Relaxed structures: P3221 SiO2(10-10) on R3c BiAlO3(11-20)

3 cells of SiO2(10-10) on 2 of BiAlO3(11-20), with [0001] along [1-10-1]; the film is strained by +3.9% and +0.0% in the plane and −0.7% along its normal. The learned potential PET-MAD placed the film on the substrate, for up to three pairs of terminations. DFT then relaxed up to 6 Å on each side of the interface, with the rest of the substrate held and the rest of the film rigid, and the same atoms of each slab alone.

The interface (28 Al, 28 Bi, 174 O and 45 Si atoms), relaxed in r2SCAN+rVV10:
275
Lattice="5.3878 0 0 0.1457 15.1867 0 0 0 53.76" pbc="T T F"
O 2.088 2.393 6.898
O 2.161 9.986 6.898
O 1.519 5.845 7.079
O 1.592 13.439 7.079
Bi 0.89 3.89 7.687
Bi 0.962 11.484 7.687
O 3.318 0.109 7.753
O 3.391 7.702 7.753
Bi 0.171 0.002 8.136
Bi 0.243 7.596 8.136
Al 3.016 1.836 8.284
Al 2.897 6.042 8.334
Al 3.089 9.429 8.284
Al 2.97 13.635 8.334
O 2.832 4.226 8.599
O 2.904 11.819 8.599
O 4.528 1.928 9.278
O 4.601 9.522 9.278
O 4.516 6.167 9.401
O 4.589 13.76 9.401
O 1.698 6.447 9.607
O 1.771 14.04 9.607
O 1.822 1.906 9.652
O 1.895 9.5 9.652
O 0.555 4.067 10.595
O 0.628 11.661 10.595
Al 0.255 2.152 10.768
Al 0.328 9.745 10.768
Bi 2.764 3.925 10.9
Al 0.34 5.932 10.852
Bi 2.837 11.519 10.9
Al 0.413 13.526 10.852
Bi 2.682 0.223 11.037
Bi 2.755 7.816 11.037
O 0.401 0.295 11.203
O 0.474 7.888 11.203
O 4.4 2.397 12.144
O 1.914 5.855 12.091
O 4.472 9.991 12.144
O 1.987 13.449 12.091
O 1.726 2.326 12.243
O 1.799 9.92 12.243
O 4.619 5.865 12.37
O 4.691 13.458 12.37
O 3.153 0.262 13.345
O 3.225 7.855 13.345
Bi 0.063 0.044 13.559
Al 3.023 2.116 13.559
Bi 0.099 3.841 13.559
Al 3.06 5.913 13.559
Bi 0.136 7.637 13.559
Al 3.096 9.71 13.559
Bi 0.172 11.434 13.559
Al 3.133 13.506 13.559
O 3.189 4.058 13.773
O 3.262 11.652 13.773
O 4.582 2.068 14.747
O 4.655 9.661 14.747
O 1.712 6.168 14.832
O 1.785 13.762 14.832
O 1.888 2.068 15.046
O 4.406 6.168 14.961
O 1.961 9.661 15.046
O 4.479 13.762 14.961
O 0.495 4.058 16.02
O 0.568 11.652 16.02
Bi 2.757 0.044 16.234
Al 0.33 2.116 16.234
Bi 2.793 3.841 16.234
Al 0.366 5.913 16.234
Bi 2.829 7.637 16.234
Al 0.402 9.71 16.234
Bi 2.866 11.434 16.234
Al 0.439 13.506 16.234
O 0.459 0.262 16.448
O 0.532 7.855 16.448
O 1.925 5.865 17.423
O 1.997 13.458 17.423
O 4.37 2.372 17.507
O 4.442 9.965 17.507
O 1.676 2.372 17.637
O 1.748 9.965 17.637
O 4.619 5.865 17.721
O 4.691 13.458 17.721
O 3.153 0.262 18.696
O 3.225 7.855 18.696
Bi 0.063 0.044 18.91
Al 3.023 2.116 18.91
Bi 0.099 3.841 18.91
Al 3.06 5.913 18.91
Bi 0.136 7.637 18.91
Al 3.096 9.71 18.91
Bi 0.172 11.434 18.91
Al 3.133 13.506 18.91
O 3.189 4.058 19.124
O 3.262 11.652 19.124
O 4.571 2.07 20.135
O 4.643 9.666 20.132
O 1.725 13.778 20.079
O 1.685 6.194 20.151
O 4.397 6.176 20.335
O 4.485 13.748 20.329
O 1.853 2.107 20.393
O 1.94 9.602 20.372
O 0.621 11.616 21.44
O 0.444 4.069 21.517
Bi 2.817 7.714 21.527
Al 0.528 13.494 21.515
Bi 2.843 0.066 21.587
Al 0.353 2.074 21.587
Al 0.371 5.937 21.574
Al 0.443 9.73 21.576
Bi 2.799 3.799 21.684
Bi 2.959 11.394 21.71
O 0.531 7.86 21.784
O 0.535 0.228 21.851
O 2.204 13.382 22.529
O 1.889 5.91 22.689
O 4.419 2.29 22.913
O 1.688 2.339 23.011
O 4.595 9.727 23.002
O 1.862 9.877 22.991
O 4.844 13.46 23.071
O 4.649 5.945 23.187
O 3.095 0.225 23.894
Bi 5.44 7.952 24.049
Bi 5.4 3.889 24.058
Al 2.934 5.937 24.126
O 3.214 7.805 24.124
Bi 0.163 0.016 24.235
O 3.19 4.108 24.169
Al 3.099 13.513 24.236
O 3.399 11.647 24.252
Bi 0.285 11.708 24.273
Al 2.938 2.05 24.387
Al 3.043 9.784 24.463
O 1.476 13.532 24.962
O 1.963 5.928 25.596
O 1.716 1.548 25.705
O 4.308 2.464 25.666
O 4.355 9.399 25.746
O 4.245 13.819 25.673
O 1.766 10.092 25.752
O 5.426 7.202 26.699
O 0.13 4.563 26.85
O 0.294 12.002 26.817
Si 1.061 5.93 26.895
Si 5.045 13.509 27.038
Si 4.73 3.138 27.096
Si 4.738 8.634 27.123
Si 1.295 0.991 27.165
Si 1.289 10.726 27.153
O 0.725 14.718 27.234
O 0.251 2.038 27.822
O 0.377 9.613 27.91
O 3.538 8.2 28.088
O 2.451 11.326 28.088
O 2.516 1.033 28.209
O 3.565 3.42 28.17
O 1.895 6.123 28.273
O 4.108 13.379 28.358
Si 2.851 2.32 29.139
Si 2.748 7.229 29.113
Si 3.029 12.435 29.114
O 1.86 13.368 29.745
O 1.689 3.23 29.782
O 1.749 8.256 29.825
O 3.69 6.506 30.222
O 3.619 1.583 30.335
O 3.701 11.583 30.306
O 0.42 0.211 30.907
O 0.492 5.291 30.945
O 0.545 10.359 30.936
Si 1.243 13.941 31.134
Si 1.131 3.82 31.163
Si 1.177 8.891 31.169
Si 4.736 1.318 31.438
Si 4.785 6.38 31.438
Si 4.833 11.443 31.438
O 5.412 2.772 31.67
O 5.46 7.835 31.67
O 5.509 12.897 31.67
O 2.336 3.942 32.234
O 2.384 9.005 32.234
O 2.433 14.067 32.234
O 4.09 0.781 32.817
O 4.139 5.843 32.817
O 4.187 10.906 32.817
Si 2.957 4.892 33.381
Si 3.005 9.955 33.381
Si 3.054 15.017 33.381
O 1.723 0.773 33.95
O 1.772 5.835 33.95
O 1.821 10.897 33.95
O 3.571 3.953 34.539
O 3.619 9.015 34.539
O 3.668 14.077 34.539
O 0.473 2.775 35.118
O 0.521 7.837 35.118
O 0.57 12.899 35.118
Si 1.111 1.306 35.344
Si 1.159 6.369 35.344
Si 1.208 11.431 35.344
Si 4.76 3.849 35.63
Si 4.809 8.911 35.63
Si 4.857 13.974 35.63
O 5.388 0.241 35.861
O 5.436 5.303 35.861
O 5.485 10.366 35.861
O 2.311 1.411 36.425
O 2.36 6.473 36.425
O 2.408 11.536 36.425
O 4.114 3.312 37.008
O 4.163 8.374 37.008
O 4.212 13.437 37.008
Si 2.932 2.361 37.572
Si 2.981 7.423 37.572
Si 3.03 12.486 37.572
O 1.748 3.304 38.141
O 1.796 8.366 38.141
O 1.845 13.428 38.141
O 3.546 1.421 38.73
O 3.595 6.484 38.73
O 3.643 11.546 38.73
O 0.448 0.244 39.31
O 0.497 5.306 39.31
O 0.545 10.368 39.31
Si 1.135 3.838 39.535
Si 1.184 8.9 39.535
Si 1.232 13.962 39.535
Si 4.736 1.318 39.821
Si 4.785 6.38 39.821
Si 4.833 11.443 39.821
O 5.412 2.772 40.053
O 5.46 7.835 40.053
O 5.509 12.897 40.053
O 2.336 3.942 40.617
O 2.384 9.005 40.617
O 2.433 14.067 40.617
O 4.08 0.789 41.201
O 4.129 5.851 41.201
O 4.178 10.913 41.201
Si 2.94 4.908 41.758
Si 2.989 9.971 41.758
Si 3.037 15.033 41.758
O 1.693 0.775 42.325
O 1.742 5.837 42.325
O 1.79 10.899 42.325
O 3.527 3.988 42.944
O 3.576 9.05 42.944
O 3.625 14.113 42.944
O 0.315 2.651 43.534
O 0.363 7.713 43.534
O 0.412 12.775 43.534
Si 1.065 1.239 43.736
Si 1.113 6.302 43.736
Si 1.162 11.364 43.736
Si 4.692 3.797 44.05
Si 4.741 8.859 44.05
Si 4.789 13.922 44.05
O 0.054 0.113 44.287
O 0.103 5.175 44.287
O 0.151 10.237 44.287
O 2.294 1.469 44.783
O 2.343 6.531 44.783
O 2.391 11.593 44.783
O 3.969 3.353 45.43
O 4.017 8.415 45.43
O 4.066 13.477 45.43
Si 2.564 2.686 45.817
Si 2.613 7.748 45.817
Si 2.661 12.81 45.817
O 1.595 3.17 46.866
O 1.643 8.232 46.866
O 1.692 13.294 46.866

The strained slab of P3221 SiO2(10-10) alone (90 O and 45 Si atoms), relaxed in r2SCAN+rVV10:
135
Lattice="5.3878 0 0 0.1457 15.1867 0 0 0 34.56" pbc="T T F"
O 3.892 3.077 6.834
O 3.423 8.911 7.054
O 0.928 1.992 7.54
O 3.133 14.808 7.535
O 5.103 12.501 7.585
O 0.189 7.257 7.707
Si 5.02 3.025 7.864
Si 4.57 8.594 8.007
Si 1.646 0.636 8.064
Si 4.473 14.042 8.14
O 0.47 4.541 8.157
Si 0.664 11.404 8.248
O 0.493 14.811 8.184
Si 0.937 6.01 8.289
O 0.267 9.903 8.273
O 2.034 11.742 8.994
O 2.218 6.334 9.166
O 4.366 2.78 9.429
O 2.238 1.06 9.483
O 4.151 8.213 9.57
O 4.05 13.463 9.603
Si 3.033 2.266 10.198
Si 2.947 7.378 10.213
Si 2.904 12.509 10.211
O 1.94 3.37 10.757
O 1.8 8.364 10.785
O 1.762 13.423 10.827
O 3.658 11.554 11.293
O 3.577 6.479 11.396
O 3.499 1.447 11.505
O 0.479 5.279 11.919
O 0.53 10.356 11.937
O 0.433 0.24 11.953
Si 1.179 3.808 12.134
Si 1.188 8.887 12.18
Si 1.213 13.986 12.222
Si 4.739 1.316 12.47
Si 4.788 6.378 12.47
Si 4.836 11.44 12.47
O 0.027 2.77 12.702
O 0.076 7.832 12.702
O 0.124 12.895 12.702
O 2.339 3.94 13.266
O 2.387 9.002 13.266
O 2.436 14.065 13.266
O 4.093 0.779 13.849
O 4.142 5.841 13.849
O 4.19 10.903 13.849
Si 2.96 4.89 14.413
Si 3.008 9.952 14.413
Si 3.057 15.015 14.413
O 1.727 0.771 14.982
O 1.775 5.833 14.982
O 1.824 10.895 14.982
O 3.574 3.951 15.571
O 3.622 9.013 15.571
O 3.671 14.075 15.571
O 0.476 2.773 16.15
O 0.524 7.835 16.15
O 0.573 12.897 16.15
Si 1.114 1.304 16.376
Si 1.163 6.366 16.376
Si 1.211 11.429 16.376
Si 4.763 3.847 16.662
Si 4.812 8.909 16.662
Si 4.861 13.972 16.662
O 0.003 0.239 16.893
O 0.051 5.301 16.893
O 0.1 10.363 16.893
O 2.314 1.409 17.457
O 2.363 6.471 17.457
O 2.412 11.534 17.457
O 4.118 3.31 18.04
O 4.166 8.372 18.04
O 4.215 13.434 18.04
Si 2.936 2.359 18.605
Si 2.984 7.421 18.605
Si 3.033 12.484 18.605
O 1.751 3.302 19.173
O 1.799 8.364 19.173
O 1.848 13.426 19.173
O 3.55 1.419 19.762
O 3.598 6.482 19.762
O 3.647 11.544 19.762
O 0.452 0.242 20.342
O 0.5 5.304 20.342
O 0.549 10.366 20.342
Si 1.138 3.835 20.567
Si 1.187 8.898 20.567
Si 1.235 13.96 20.567
Si 4.739 1.316 20.853
Si 4.788 6.378 20.853
Si 4.836 11.44 20.853
O 0.027 2.77 21.085
O 0.076 7.832 21.085
O 0.124 12.895 21.085
O 2.339 3.94 21.649
O 2.387 9.002 21.649
O 2.436 14.065 21.649
O 4.084 0.786 22.233
O 4.132 5.849 22.233
O 4.181 10.911 22.233
Si 2.944 4.906 22.79
Si 2.992 9.968 22.79
Si 3.041 15.031 22.79
O 1.696 0.773 23.357
O 1.745 5.835 23.357
O 1.793 10.897 23.357
O 3.531 3.986 23.976
O 3.579 9.048 23.976
O 3.628 14.111 23.976
O 0.318 2.649 24.566
O 0.367 7.711 24.566
O 0.415 12.773 24.566
Si 1.068 1.237 24.768
Si 1.116 6.299 24.768
Si 1.165 11.362 24.768
Si 4.695 3.795 25.082
Si 4.744 8.857 25.082
Si 4.792 13.919 25.082
O 0.058 0.11 25.319
O 0.106 5.173 25.319
O 0.155 10.235 25.319
O 2.297 1.466 25.815
O 2.346 6.529 25.815
O 2.394 11.591 25.815
O 3.972 3.351 26.462
O 4.02 8.413 26.462
O 4.069 13.475 26.462
Si 2.567 2.684 26.849
Si 2.616 7.746 26.849
Si 2.664 12.808 26.849
O 1.598 3.167 27.898
O 1.647 8.23 27.898
O 1.695 13.292 27.898

The interface (28 Al, 28 Bi, 174 O and 45 Si atoms), relaxed in r2SCAN+rVV10:
275
Lattice="5.3878 0 0 0.1457 15.1867 0 0 0 53.76" pbc="T T F"
O 4.176 2.322 6.897
O 4.249 9.915 6.897
O 4.414 5.783 7.061
O 4.487 13.376 7.061
Bi 5.238 3.905 7.795
Bi 5.311 11.498 7.795
Bi 5.234 0.099 7.972
O 3.051 0.223 7.96
Bi 5.307 7.692 7.972
O 3.124 7.817 7.96
Al 3.121 2.039 8.36
Al 3.126 5.962 8.399
Al 3.193 9.633 8.36
Al 3.198 13.555 8.399
O 3.176 4.07 8.505
O 3.248 11.663 8.505
O 4.565 1.868 9.439
O 1.668 6.189 9.417
O 4.638 9.461 9.439
O 1.741 13.783 9.417
O 1.837 2.037 9.614
O 4.433 6.305 9.624
O 1.91 9.63 9.614
O 4.505 13.898 9.624
O 0.485 4.061 10.626
O 0.558 11.654 10.626
Al 0.309 2.127 10.835
Al 0.368 5.93 10.84
Al 0.382 9.721 10.835
Al 0.441 13.523 10.84
Bi 2.72 0.138 10.928
Bi 2.724 3.9 10.924
Bi 2.792 7.731 10.928
Bi 2.797 11.493 10.924
O 0.496 0.266 11.172
O 0.569 7.859 11.172
O 1.932 5.84 12.047
O 2.004 13.433 12.047
O 1.702 2.361 12.244
O 4.388 2.368 12.159
O 1.775 9.954 12.244
O 4.461 9.962 12.159
O 4.619 5.865 12.354
O 4.691 13.458 12.354
O 3.153 0.262 13.329
O 3.225 7.855 13.329
Bi 0.063 0.044 13.543
Al 3.023 2.116 13.543
Bi 0.099 3.841 13.543
Al 3.06 5.913 13.543
Bi 0.136 7.637 13.543
Al 3.096 9.71 13.543
Bi 0.172 11.434 13.543
Al 3.133 13.506 13.543
O 3.189 4.058 13.757
O 3.262 11.652 13.757
O 4.582 2.068 14.731
O 4.655 9.661 14.731
O 1.712 6.168 14.816
O 1.785 13.762 14.816
O 4.406 6.168 14.945
O 4.479 13.762 14.945
O 1.888 2.068 15.03
O 1.961 9.661 15.03
O 0.495 4.058 16.004
O 0.568 11.652 16.004
Bi 2.757 0.044 16.218
Al 0.33 2.116 16.218
Bi 2.793 3.841 16.218
Al 0.366 5.913 16.218
Bi 2.829 7.637 16.218
Al 0.402 9.71 16.218
Bi 2.866 11.434 16.218
Al 0.439 13.506 16.218
O 0.459 0.262 16.432
O 0.532 7.855 16.432
O 1.925 5.865 17.407
O 1.997 13.458 17.407
O 4.37 2.372 17.491
O 4.442 9.965 17.491
O 1.676 2.372 17.621
O 1.748 9.965 17.621
O 4.619 5.865 17.705
O 4.691 13.458 17.705
O 3.153 0.262 18.68
O 3.225 7.855 18.68
Bi 0.063 0.044 18.894
Al 3.023 2.116 18.894
Bi 0.099 3.841 18.894
Al 3.06 5.913 18.894
Bi 0.136 7.637 18.894
Al 3.096 9.71 18.894
Bi 0.172 11.434 18.894
Al 3.133 13.506 18.894
O 3.189 4.058 19.108
O 3.262 11.652 19.108
O 4.706 9.637 19.999
O 4.577 2.092 20.117
O 1.741 6.031 20.204
O 1.792 13.775 20.188
O 4.434 6.118 20.284
O 4.481 13.785 20.302
O 1.856 2.127 20.366
O 1.995 9.67 20.388
O 0.535 11.655 21.365
Bi 2.774 3.976 21.549
Al 0.396 9.716 21.5
Al 0.39 2.099 21.552
O 0.467 4.05 21.567
Al 0.372 5.984 21.559
Bi 2.807 7.72 21.63
Al 0.444 13.478 21.553
Bi 2.938 15.184 21.606
O 0.557 7.847 21.677
Bi 2.861 11.412 21.706
O 0.451 0.259 21.764
O 4.363 9.863 22.66
O 1.904 5.817 22.796
O 1.94 13.585 22.839
O 1.662 9.879 22.922
O 4.617 2.19 23.004
O 1.814 2.29 22.994
O 4.658 5.939 23.093
O 4.678 13.504 23.06
O 3.086 7.816 23.924
Bi 0.086 0.083 24.01
Bi 0.167 4.107 23.977
O 3.247 0.242 24.089
Al 3.19 2.168 24.14
O 3.108 11.637 24.148
O 3.374 4.089 24.177
Bi 5.381 7.948 24.236
Al 3.017 5.923 24.338
Al 2.884 9.698 24.294
Bi 5.337 11.408 24.291
Al 3.063 13.515 24.405
O 4.436 9.664 25.199
O 1.733 5.539 25.61
O 1.728 9.485 25.622
O 4.364 6.604 25.737
O 1.805 13.949 25.655
O 3.794 2.158 25.792
O 4.398 13.168 25.75
O 0.483 0.891 26.626
O 0.416 3.52 26.805
O 0.407 11.265 26.882
Si 4.875 2.16 26.951
Si 1.296 4.896 27.034
Si 1.428 14.702 27.034
Si 1.08 9.778 27.055
Si 4.883 12.588 27.195
Si 4.773 7.089 27.252
O 5.459 8.546 27.375
O 0.435 6.009 27.814
O 0.448 13.709 27.873
O 2.485 -0.002 27.976
O 2.454 4.589 28.12
O 3.514 6.979 28.233
O 3.718 12.05 28.167
O 2.125 9.921 28.283
O 4.196 1.955 28.406
Si 3.254 0.838 29.125
Si 3.123 5.685 29.131
Si 3.144 10.862 29.112
O 4.285 9.897 29.749
O 4.29 4.791 29.781
O 4.322 14.916 29.821
O 2.285 1.53 30.228
O 2.332 6.423 30.315
O 2.417 11.648 30.312
O 0.165 7.824 30.903
O 0.183 12.856 30.933
O 0.09 2.738 30.955
Si 4.874 9.283 31.133
Si 4.842 4.207 31.167
Si 4.935 14.322 31.168
Si 1.186 1.649 31.438
Si 1.234 6.711 31.438
Si 1.283 11.774 31.438
O 0.51 0.195 31.67
O 0.558 5.257 31.67
O 0.607 10.319 31.67
O 3.635 4.087 32.233
O 3.683 9.149 32.233
O 3.732 14.211 32.233
O 1.831 2.186 32.817
O 1.88 7.248 32.817
O 1.929 12.311 32.817
Si 3.013 3.137 33.381
Si 3.062 8.199 33.381
Si 3.111 13.262 33.381
O 4.198 2.194 33.949
O 4.247 7.257 33.949
O 4.295 12.319 33.949
O 2.4 4.077 34.538
O 2.448 9.139 34.538
O 2.497 14.201 34.538
O 0.061 0.192 35.118
O 0.11 5.255 35.118
O 0.158 10.317 35.118
Si 4.811 1.661 35.344
Si 4.859 6.723 35.344
Si 4.908 11.785 35.344
Si 1.21 4.18 35.629
Si 1.258 9.242 35.629
Si 1.307 14.305 35.629
O 0.534 2.726 35.861
O 0.583 7.788 35.861
O 0.631 12.851 35.861
O 3.61 1.556 36.425
O 3.659 6.618 36.425
O 3.707 11.68 36.425
O 1.856 4.717 37.008
O 1.904 9.779 37.008
O 1.953 14.842 37.008
Si 2.989 0.606 37.572
Si 3.038 5.668 37.572
Si 3.086 10.73 37.572
O 4.222 4.726 38.141
O 4.271 9.788 38.141
O 4.319 14.85 38.141
O 2.375 1.546 38.73
O 2.424 6.608 38.73
O 2.472 11.67 38.73
O 0.086 2.723 39.309
O 0.134 7.786 39.309
O 0.183 12.848 39.309
Si 4.835 4.192 39.535
Si 4.884 9.254 39.535
Si 4.932 14.316 39.535
Si 1.186 1.649 39.821
Si 1.234 6.711 39.821
Si 1.283 11.774 39.821
O 0.51 0.195 40.053
O 0.558 5.257 40.053
O 0.607 10.319 40.053
O 3.635 4.087 40.616
O 3.683 9.149 40.616
O 3.732 14.211 40.616
O 1.841 2.179 41.201
O 1.89 7.241 41.201
O 1.938 12.303 41.201
Si 3.03 3.121 41.758
Si 3.078 8.183 41.758
Si 3.127 13.245 41.758
O 4.229 2.192 42.325
O 4.277 7.255 42.325
O 4.326 12.317 42.325
O 2.443 4.041 42.944
O 2.491 9.103 42.944
O 2.54 14.166 42.944
O 0.219 0.316 43.534
O 0.268 5.379 43.534
O 0.316 10.441 43.534
Si 4.857 1.728 43.736
Si 4.906 6.79 43.736
Si 4.954 11.852 43.736
Si 1.278 4.232 44.05
Si 1.327 9.294 44.05
Si 1.375 14.357 44.05
O 0.479 2.855 44.286
O 0.528 7.917 44.286
O 0.577 12.979 44.286
O 3.627 1.499 44.782
O 3.676 6.561 44.782
O 3.724 11.623 44.782
O 2.002 4.676 45.43
O 2.05 9.739 45.43
O 2.099 14.801 45.43
Si 3.357 0.281 45.816
Si 3.406 5.343 45.816
Si 3.455 10.406 45.816
O 4.375 4.86 46.866
O 4.424 9.922 46.866
O 4.473 14.984 46.866

The interface (28 Al, 28 Bi, 174 O and 45 Si atoms), relaxed in r2SCAN+rVV10:
275
Lattice="5.3878 0 0 0.1457 15.1867 0 0 0 53.76" pbc="T T F"
O 4.513 5.861 7.022
O 4.586 13.454 7.022
O 1.227 2.212 7.177
O 1.3 9.806 7.177
Bi 5.332 0.047 7.924
O 3.182 0.384 7.894
Bi 5.405 7.64 7.924
O 3.254 7.977 7.894
Bi 0.197 3.829 8.142
Bi 0.27 11.422 8.142
Al 2.711 2.104 8.216
O 3.005 3.985 8.237
Al 2.784 9.697 8.216
O 3.078 11.578 8.237
Al 3.206 5.832 8.263
Al 3.279 13.426 8.263
O 4.566 2.132 9.257
O 1.723 6.189 9.302
O 4.638 9.725 9.257
O 1.796 13.782 9.302
O 4.385 6.183 9.62
O 4.458 13.777 9.62
O 1.884 2.035 9.803
O 1.957 9.628 9.803
O 0.515 4.073 10.57
O 0.588 11.667 10.57
Bi 2.764 0.033 10.816
Al 0.294 2.102 10.807
Al 0.363 5.932 10.818
Bi 2.837 7.627 10.816
Al 0.367 9.695 10.807
Al 0.436 13.525 10.818
Bi 2.787 3.825 10.887
Bi 2.86 11.419 10.887
O 0.445 0.254 11.066
O 0.518 7.848 11.066
O 1.926 5.852 11.997
O 1.999 13.445 11.997
O 4.35 2.374 12.086
O 4.423 9.967 12.086
O 1.647 2.416 12.284
O 4.619 5.865 12.322
O 1.72 10.009 12.284
O 4.691 13.458 12.322
O 3.153 0.262 13.297
O 3.225 7.855 13.297
Bi 0.063 0.044 13.511
Al 3.023 2.116 13.511
Bi 0.099 3.841 13.511
Al 3.06 5.913 13.511
Bi 0.136 7.637 13.511
Al 3.096 9.71 13.511
Bi 0.172 11.434 13.511
Al 3.133 13.506 13.511
O 3.189 4.058 13.725
O 3.262 11.652 13.725
O 4.582 2.068 14.7
O 4.655 9.661 14.7
O 1.712 6.168 14.784
O 1.785 13.762 14.784
O 4.406 6.168 14.914
O 4.479 13.762 14.914
O 1.888 2.068 14.998
O 1.961 9.661 14.998
O 0.495 4.058 15.973
O 0.568 11.652 15.973
Bi 2.757 0.044 16.187
Al 0.33 2.116 16.187
Bi 2.793 3.841 16.187
Al 0.366 5.913 16.187
Bi 2.829 7.637 16.187
Al 0.402 9.71 16.187
Bi 2.866 11.434 16.187
Al 0.439 13.506 16.187
O 0.459 0.262 16.401
O 0.532 7.855 16.401
O 1.925 5.865 17.375
O 1.997 13.458 17.375
O 4.37 2.372 17.46
O 4.442 9.965 17.46
O 1.676 2.372 17.589
O 1.748 9.965 17.589
O 4.619 5.865 17.674
O 4.691 13.458 17.674
O 3.153 0.262 18.648
O 3.225 7.855 18.648
Bi 0.063 0.044 18.862
Al 3.023 2.116 18.862
Bi 0.099 3.841 18.862
Al 3.06 5.913 18.862
Bi 0.136 7.637 18.862
Al 3.096 9.71 18.862
Bi 0.172 11.434 18.862
Al 3.133 13.506 18.862
O 3.189 4.058 19.076
O 3.262 11.652 19.076
O 4.723 9.621 19.958
O 4.542 2.114 20.127
O 1.714 13.783 20.064
O 1.778 6.062 20.236
O 1.842 2.13 20.311
O 4.465 6.169 20.262
O 4.447 13.783 20.259
O 1.998 9.658 20.384
O 0.356 11.638 21.401
Bi 2.729 0.104 21.539
Al 0.36 2.141 21.543
O 0.498 4.052 21.489
Al 0.439 9.674 21.481
Al 0.426 13.519 21.475
Bi 2.737 3.879 21.61
Al 0.387 5.932 21.565
Bi 3.075 11.346 21.568
O 0.46 0.296 21.718
Bi 2.911 7.618 21.665
O 0.591 7.829 21.764
O 4.298 9.739 22.507
O 1.931 13.447 22.591
O 1.805 2.274 22.876
O 1.892 5.874 22.94
O 4.584 5.828 23.026
O 1.723 9.939 23.019
O 4.677 13.655 23.022
O 4.542 2.185 23.081
O 3.478 11.693 23.941
O 2.969 0.149 23.959
Bi 5.388 0.303 24.029
O 3.325 7.882 24.024
Bi 0.388 11.612 23.966
Al 3.021 13.465 24.01
Bi 5.327 4.057 24.182
Bi 0.195 7.766 24.182
Al 3.277 9.805 24.201
Al 2.842 2.045 24.431
O 3.194 3.96 24.474
Al 2.97 6.032 24.481
O 5.073 9.836 24.879
O 1.911 13.206 25.419
O 1.41 2.062 25.545
O 4.376 5.942 25.68
O 1.744 6.666 25.73
O 4.037 1.401 25.766
O 3.031 9.957 25.98
O 5.299 14.274 26.484
Si 4.56 10.033 26.639
O 5.445 11.606 26.57
Si 0.954 12.983 26.714
O 0.087 3.901 26.769
O 0.156 8.623 26.773
Si 4.444 0.478 27.042
Si 0.983 2.547 27.025
Si 4.782 5.344 27.148
Si 1.253 7.471 27.094
O 0.135 1.411 27.805
O 0.414 6.33 27.879
O 2.221 2.925 27.961
O 2.432 8.041 27.988
O 3.472 15.124 28.032
O 1.804 13.072 28.083
O 3.599 5.084 28.183
O 4.102 10.088 28.264
Si 2.732 4.022 29.022
Si 2.957 9.202 28.989
Si 2.67 14.105 29.003
O 1.745 10.112 29.604
O 1.568 4.873 29.704
O 1.634 15.099 29.695
O 3.524 3.18 30.133
O 3.597 13.346 30.095
O 3.512 8.301 30.215
O 0.325 1.982 30.829
O 0.357 7.021 30.804
O 0.399 12.082 30.803
Si 0.999 5.561 31.042
Si 1.072 10.611 30.996
Si 0.94 0.514 31.061
Si 4.605 3.055 31.313
Si 4.653 8.117 31.313
Si 4.702 13.18 31.313
O 5.28 4.509 31.545
O 5.329 9.572 31.545
O 5.377 14.634 31.545
O 2.156 0.617 32.109
O 2.204 5.679 32.109
O 2.253 10.742 32.109
O 3.959 2.518 32.692
O 4.007 7.58 32.692
O 4.056 12.643 32.692
Si 2.777 1.567 33.256
Si 2.825 6.629 33.256
Si 2.874 11.692 33.256
O 1.592 2.51 33.825
O 1.641 7.572 33.825
O 1.689 12.634 33.825
O 3.391 0.627 34.414
O 3.439 5.69 34.414
O 3.488 10.752 34.414
O 0.341 4.512 34.993
O 0.39 9.574 34.993
O 0.438 14.636 34.993
Si 0.979 3.043 35.219
Si 1.028 8.106 35.219
Si 1.076 13.168 35.219
Si 4.58 0.524 35.505
Si 4.629 5.586 35.505
Si 4.677 10.648 35.505
O 5.256 1.978 35.737
O 5.305 7.04 35.737
O 5.353 12.103 35.737
O 2.18 3.148 36.3
O 2.228 8.21 36.3
O 2.277 13.273 36.3
O 3.983 5.049 36.883
O 4.032 10.112 36.883
O 4.08 15.174 36.883
Si 2.801 4.098 37.448
Si 2.85 9.161 37.448
Si 2.898 14.223 37.448
O 1.616 5.041 38.016
O 1.665 10.103 38.016
O 1.713 15.165 38.016
O 3.415 3.159 38.605
O 3.464 8.221 38.605
O 3.512 13.283 38.605
O 0.317 1.981 39.185
O 0.365 7.043 39.185
O 0.414 12.105 39.185
Si 0.955 0.512 39.411
Si 1.004 5.574 39.411
Si 1.052 10.637 39.411
Si 4.605 3.055 39.696
Si 4.653 8.117 39.696
Si 4.702 13.18 39.696
O 5.28 4.509 39.928
O 5.329 9.572 39.928
O 5.377 14.634 39.928
O 2.156 0.617 40.492
O 2.204 5.679 40.492
O 2.253 10.742 40.492
O 3.949 2.526 41.077
O 3.998 7.588 41.077
O 4.046 12.65 41.077
Si 2.76 1.583 41.633
Si 2.809 6.645 41.633
Si 2.857 11.708 41.633
O 1.562 2.512 42.2
O 1.61 7.574 42.2
O 1.659 12.636 42.2
O 3.348 0.663 42.819
O 3.396 5.725 42.819
O 3.445 10.787 42.819
O 0.183 4.388 43.41
O 0.232 9.45 43.41
O 0.281 14.512 43.41
Si 0.933 2.976 43.611
Si 0.982 8.039 43.611
Si 1.03 13.101 43.611
Si 4.512 0.472 43.926
Si 4.561 5.534 43.926
Si 4.609 10.596 43.926
O 5.311 1.85 44.162
O 5.359 6.912 44.162
O 5.408 11.974 44.162
O 2.163 3.206 44.658
O 2.211 8.268 44.658
O 2.26 13.33 44.658
O 3.789 0.028 45.305
O 3.837 5.09 45.305
O 3.886 10.152 45.305
Si 2.433 4.423 45.692
Si 2.481 9.485 45.692
Si 2.53 14.547 45.692
O 1.463 4.907 46.741
O 1.512 9.969 46.741
O 1.56 15.031 46.741
